Relaxed crystal structures

La3Ta2N6 (I4/mmm), relaxed in PBE:
{"group": "I4/mmm", "cell": {"a": 4.085, "c": 20.201}, "sites": [["La", "2a", 0, 0, 0], ["La", "4e", 0, 0, 0.1806], ["Ta", "4e", 0, 0, 0.3989], ["N", "4e", 0, 0, 0.3023], ["N", "8g", 0, 0.5, 0.0855]]}

La2Hf2N7 (C2/m), relaxed in r2SCAN:
{"group": "C2/m", "cell": {"a": 6.422, "b": 3.744, "c": 14.323, "beta": 110.96}, "sites": [["La", "4i", 0.4366, 0, 0.1139], ["Hf", "4i", 0.2636, 0, 0.4082], ["N", "2a", 0, 0, 0], ["N", "4i", 0.8275, 0, 0.2149], ["N", "4i", 1.0312, 0, 0.2612], ["N", "4i", 0.6095, 0, 0.4263]]}

La2Hf2N7 (C2/m), relaxed in r2SCAN:
{"group": "C2/m", "cell": {"a": 13.993, "b": 3.481, "c": 9.429, "beta": 131.34}, "sites": [["La", "4i", 0.5792, 0, 0.2695], ["Hf", "4i", 0.201, 0, 0.0812], ["N", "2a", 0, 0, 0], ["N", "4i", 0.3543, 0, 0.0854], ["N", "4i", 0.7755, 0, 0.2995], ["N", "4i", 0.8383, 0, 0.4763]]}

La2Hf2Ta2N5 (R-3m), relaxed in r2SCAN:
{"group": "R-3m", "cell": {"a": 3.239, "c": 50.656}, "sites": [["La", "6c", 0, 0, 0.0857], ["Hf", "6c", 0, 0, 0.3603], ["Ta", "6c", 0, 0, 0.1901], ["N", "3a", 0, 0, 0], ["N", "6c", 0, 0, 0.2847], ["N", "6c", 0, 0, 0.4555]]}

La2Ti2Ta2N5 (R-3m), relaxed in r2SCAN:
{"group": "R-3m", "cell": {"a": 3.154, "c": 49.738}, "sites": [["La", "6c", 0, 0, 0.0826], ["Ti", "6c", 0, 0, 0.3583], ["Ta", "6c", 0, 0, 0.1906], ["N", "3a", 0, 0, 0], ["N", "6c", 0, 0, 0.2874], ["N", "6c", 0, 0, 0.4538]]}

La2Hf2Ta2N5 (P-3m1), relaxed in r2SCAN:
{"group": "P-3m1", "cell": {"a": 3.241, "c": 16.918}, "sites": [["La", "2c", 0, 0, 0.2582], ["Hf", "2d", "1/3", "2/3", 0.0798], ["Ta", "2d", "1/3", "2/3", 0.5745], ["N", "1a", 0, 0, 0], ["N", "2d", "1/3", "2/3", 0.8537], ["N", "2d", "1/3", "2/3", 0.3639]]}

La2Hf2Ta2N5 (R-3m), relaxed in r2SCAN:
{"group": "R-3m", "cell": {"a": 3.197, "c": 52.226}, "sites": [["La", "6c", 0, 0, 0.2497], ["Ta", "6c", 0, 0, 0.3595], ["Hf", "6c", 0, 0, 0.1405], ["N", "3a", 0, 0, 0], ["N", "6c", 0, 0, 0.0489], ["N", "6c", 0, 0, 0.4528]]}

La2Hf2Ta2N5 (R3m), relaxed in r2SCAN:
{"group": "R3m", "cell": {"a": 3.242, "c": 50.533}, "sites": [["La", "3a", 0, 0, 0], ["La", "3a", 0, 0, 0.4527], ["Hf", "3a", 0, 0, 0.7267], ["Hf", "3a", 0, 0, 0.179], ["Ta", "3a", 0, 0, 0.8964], ["Ta", "3a", 0, 0, 0.2763], ["N", "3a", 0, 0, 0.3692], ["N", "3a", 0, 0, 0.0833], ["N", "3a", 0, 0, 0.8235], ["N", "3a", 0, 0, 0.5387], ["N", "3a", 0, 0, 0.6301]]}

La2Hf2Ta2N5 (R-3m), relaxed in r2SCAN:
{"group": "R-3m", "cell": {"a": 3.265, "c": 50.144}, "sites": [["La", "6c", 0, 0, 0.3651], ["Hf", "6c", 0, 0, 0.0932], ["Ta", "6c", 0, 0, 0.1898], ["N", "3a", 0, 0, 0], ["N", "6c", 0, 0, 0.2625], ["N", "6c", 0, 0, 0.453]]}
